Relaxed structures from a DFT study of these cases:
- pseudomorphic Pt on monolayer MoS2
- Pt (Fm-3m)

They can include metastable forms and reference structures, such as a clean host or a free molecule. Learned potentials proposed many of the starting structures, and made any amorphous part.

Whole layers (MoPtS2), relaxed in r2SCAN+rVV10:
4
Lattice="3.1724 0 0 1.5862 2.7474 0 0 0 25.1" pbc="T T F"
S 1.586 0.916 1.921
Mo 0 0 3.463
S 1.586 0.916 5.08
Pt 3.172 1.832 6.834

Whole layers (MoPtS2), relaxed in r2SCAN+rVV10:
4
Lattice="3.1724 0 0 1.5862 2.7474 0 0 0 25.1" pbc="T T F"
S 1.586 0.916 1.981
Mo 0 0 3.528
S 1.586 0.916 5.124
Pt 0 0 6.664

Whole layers (MoPtS2, net moment 0.9 μB), relaxed in r2SCAN+rVV10:
4
Lattice="3.1724 0 0 1.5862 2.7474 0 0 0 25.1" pbc="T T F"
S 1.586 0.916 2.041
Mo 0 0 3.596
S 1.586 0.916 5.155
Pt 1.586 0.916 7.365

Whole layers (MoPtS2), relaxed in r2SCAN+rVV10:
4
Lattice="3.1724 0 0 1.5862 2.7474 0 0 0 25.1" pbc="T T F"
S 1.571 0.907 1.992
Mo 4.744 2.739 3.539
S 1.531 0.884 5.137
Pt 4.05 2.338 6.889

Whole layers (MoPtS2, net moment 0.6 μB), relaxed in PBEsol:
4
Lattice="3.1408 0 0 1.5704 2.72 0 0 0 24.85" pbc="T T F"
S 1.57 0.907 1.997
Mo 0 0 3.559
S 1.57 0.907 5.12
Pt 1.57 0.907 7.319

Whole layers (MoPtS2, net moment 0.6 μB), relaxed in rev-vdW-DF2:
4
Lattice="3.1701 0 0 1.585 2.7454 0 0 0 25.0817" pbc="T T F"
S 1.585 0.915 2.018
Mo 0 0 3.589
S 1.585 0.915 5.16
Pt 1.585 0.915 7.389

Whole layers (MoPt2S2, net moment 1.1 μB), relaxed in r2SCAN+rVV10:
5
Lattice="3.1724 0 0 1.5862 2.7474 0 0 0 25.1" pbc="T T F"
S 1.586 0.916 2.03
Mo 0 0 3.583
S 1.586 0.916 5.15
Pt 1.586 0.916 7.414
Pt 3.172 1.832 9.345

Whole layers (MoPt2S2, net moment 1.1 μB), relaxed in r2SCAN+rVV10:
5
Lattice="3.1724 0 0 1.5862 2.7474 0 0 0 25.1" pbc="T T F"
S 1.425 0.823 2.071
Mo 4.597 2.654 3.625
S 1.425 0.823 5.19
Pt 1.433 0.827 7.45
Pt 4.603 2.658 9.386

Whole layers (MoPt2S2), relaxed in r2SCAN+rVV10:
5
Lattice="3.1724 0 0 1.5862 2.7474 0 0 0 25.1" pbc="T T F"
S 1.578 1.093 2.043
Mo 3.164 0.178 3.587
S 1.525 1.063 5.201
Pt 4.134 2.571 6.948
Pt 2.373 1.555 8.868

Whole layers (MoPt2S2), relaxed in r2SCAN+rVV10:
5
Lattice="3.1724 0 0 1.5862 2.7474 0 0 0 25.1" pbc="T T F"
S 1.586 0.916 1.669
Mo 0 0 3.225
S 1.586 0.916 4.803
Pt 0 0 7.232
Pt 1.586 0.916 9.032

Whole layers (MoPt2S2), relaxed in r2SCAN+rVV10:
5
Lattice="3.1724 0 0 1.5862 2.7474 0 0 0 25.1" pbc="T T F"
S 1.426 0.823 2.044
Mo 4.598 2.655 3.592
S 1.427 0.824 5.191
Pt 4.601 2.657 6.724
Pt 3.016 1.741 8.61

Whole layers (MoPt2S2), relaxed in r2SCAN+rVV10:
5
Lattice="3.1724 0 0 1.5862 2.7474 0 0 0 25.1" pbc="T T F"
S 1.586 0.916 1.949
Mo 0 0 3.477
S 1.586 0.916 5.136
Pt 3.172 1.832 6.855
Pt 0 0 8.714

Whole layers (MoPt2S2), relaxed in r2SCAN+rVV10:
5
Lattice="3.1724 0 0 1.5862 2.7474 0 0 0 25.1" pbc="T T F"
S 1.586 0.916 1.743
Mo 0 0 3.293
S 1.586 0.916 4.884
Pt 3.172 1.832 7.204
Pt 1.586 0.916 9.006

Whole layers (MoPt2S2), relaxed in r2SCAN+rVV10:
5
Lattice="3.1724 0 0 1.5862 2.7474 0 0 0 25.1" pbc="T T F"
S 1.425 0.823 1.946
Mo 4.596 2.653 3.489
S 1.375 0.794 5.106
Pt 3.715 2.145 6.933
Pt 0.786 0.454 8.857

Whole layers (MoPt2S2, net moment 0.9 μB), relaxed in PBEsol:
5
Lattice="3.1408 0 0 1.5704 2.72 0 0 0 24.85" pbc="T T F"
S 1.57 0.907 1.976
Mo 0 0 3.534
S 1.57 0.907 5.104
Pt 1.57 0.907 7.347
Pt 3.141 1.812 9.322

Whole layers (MoPt2S2, net moment 1 μB), relaxed in rev-vdW-DF2:
5
Lattice="3.1701 0 0 1.585 2.7454 0 0 0 25.0817" pbc="T T F"
S 1.585 0.915 1.996
Mo 0 0 3.563
S 1.585 0.915 5.142
Pt 1.586 0.916 7.419
Pt 3.169 1.83 9.407

Whole layers (MoPt3S2, net moment 0.6 μB), relaxed in r2SCAN+rVV10:
6
Lattice="3.1724 0 0 1.5862 2.7474 0 0 0 25.1" pbc="T T F"
S 1.586 0.916 1.948
Mo 0 0 3.493
S 1.586 0.916 5.103
Pt 0 0 6.772
Pt 3.172 1.832 8.667
Pt 0 0 10.548

Whole layers (MoPt3S2), relaxed in r2SCAN+rVV10:
6
Lattice="3.1724 0 0 1.5862 2.7474 0 0 0 25.1" pbc="T T F"
S 1.848 0.15 1.763
Mo 1.849 1.982 3.316
S 1.849 0.151 4.887
Pt 1.851 0.153 7.171
Pt 3.437 1.069 9.103
Pt 1.85 0.154 10.948

Whole layers (MoPt3S2), relaxed in r2SCAN+rVV10:
6
Lattice="3.1724 0 0 1.5862 2.7474 0 0 0 25.1" pbc="T T F"
S 1.994 0.238 1.772
Mo 1.994 2.069 3.327
S 1.994 0.238 4.896
Pt 2.005 0.238 7.189
Pt 2.002 2.071 9.116
Pt 2.003 0.239 10.967

Whole layers (MoPt3S2), relaxed in r2SCAN+rVV10:
6
Lattice="3.1724 0 0 1.5862 2.7474 0 0 0 25.1" pbc="T T F"
S 1.586 0.916 1.748
Mo 0 0 3.297
S 1.586 0.916 4.893
Pt 3.172 1.832 7.128
Pt 0 0 8.971
Pt 1.586 0.916 10.809

Whole layers (MoPt3S2, net moment 0.4 μB), relaxed in r2SCAN+rVV10:
6
Lattice="3.1724 0 0 1.5862 2.7474 0 0 0 25.1" pbc="T T F"
S 1.586 0.916 1.758
Mo 0 0 3.308
S 1.586 0.916 4.909
Pt 3.172 1.832 7.095
Pt 0 0 8.962
Pt 3.172 1.832 10.813

Whole layers (MoPt3S2), relaxed in r2SCAN+rVV10:
6
Lattice="3.1724 0 0 1.5862 2.7474 0 0 0 25.1" pbc="T T F"
S 1.402 0.81 1.829
Mo 4.576 2.642 3.379
S 1.381 0.797 4.977
Pt 3.601 2.079 7.101
Pt 0.479 0.277 8.957
Pt 2.043 1.18 10.802

Whole layers (MoPt3S2), relaxed in r2SCAN+rVV10:
6
Lattice="3.1724 0 0 1.5862 2.7474 0 0 0 25.1" pbc="T T F"
S 1.586 0.916 1.772
Mo 0 0 3.322
S 1.586 0.916 4.917
Pt 3.172 1.832 7.183
Pt 1.586 0.916 9.047
Pt 3.172 1.832 10.897

Whole layers (MoPt3S2), relaxed in r2SCAN+rVV10:
6
Lattice="3.1724 0 0 1.5862 2.7474 0 0 0 25.1" pbc="T T F"
S 1.586 0.916 1.755
Mo 0 0 3.306
S 1.586 0.916 4.896
Pt 3.172 1.832 7.216
Pt 1.586 0.916 9.062
Pt 0 0 10.902

Whole layers (MoPt3S2), relaxed in r2SCAN+rVV10:
6
Lattice="3.1724 0 0 1.5862 2.7474 0 0 0 25.1" pbc="T T F"
S 2.246 1.297 1.774
Mo 0.66 0.381 3.328
S 2.246 1.297 4.897
Pt 2.248 1.298 7.219
Pt 0.662 0.382 9.137
Pt 3.834 2.214 10.982

Whole layers (MoPt3S2), relaxed in r2SCAN+rVV10:
6
Lattice="3.1724 0 0 1.5862 2.7474 0 0 0 25.1" pbc="T T F"
S 1.586 0.916 1.69
Mo 0 0 3.245
S 1.586 0.916 4.825
Pt 0 0 7.236
Pt 1.586 0.916 9.078
Pt 3.172 1.832 10.92

Whole layers (MoPt3S2), relaxed in r2SCAN+rVV10:
6
Lattice="3.1724 0 0 1.5862 2.7474 0 0 0 25.1" pbc="T T F"
S 1.586 0.916 1.754
Mo 0 0 3.308
S 1.586 0.916 4.898
Pt 0 0 7.154
Pt 1.586 0.916 9.016
Pt 0 0 10.863

Whole layers (MoPt3S2), relaxed in r2SCAN+rVV10:
6
Lattice="3.1724 0 0 1.5862 2.7474 0 0 0 25.1" pbc="T T F"
S 0.924 0.534 1.754
Mo 4.097 2.365 3.308
S 0.924 0.534 4.878
Pt 0.925 0.534 7.194
Pt 2.512 1.45 9.109
Pt 4.1 2.367 10.951

Whole layers (MoPt3S2), relaxed in PBEsol:
6
Lattice="3.1408 0 0 1.5704 2.72 0 0 0 24.85" pbc="T T F"
S 1.57 0.91 1.967
Mo 3.141 0.003 3.525
S 1.57 0.909 5.097
Pt 1.57 0.903 7.389
Pt 3.141 1.812 9.342
Pt 1.57 2.717 11.215

Whole layers (MoPt3S2), relaxed in rev-vdW-DF2:
6
Lattice="3.1701 0 0 1.585 2.7454 0 0 0 25.0817" pbc="T T F"
S 1.586 0.918 1.986
Mo 0.001 0.003 3.553
S 1.586 0.917 5.134
Pt 1.584 0.912 7.467
Pt 3.169 1.829 9.427
Pt 1.583 2.742 11.312
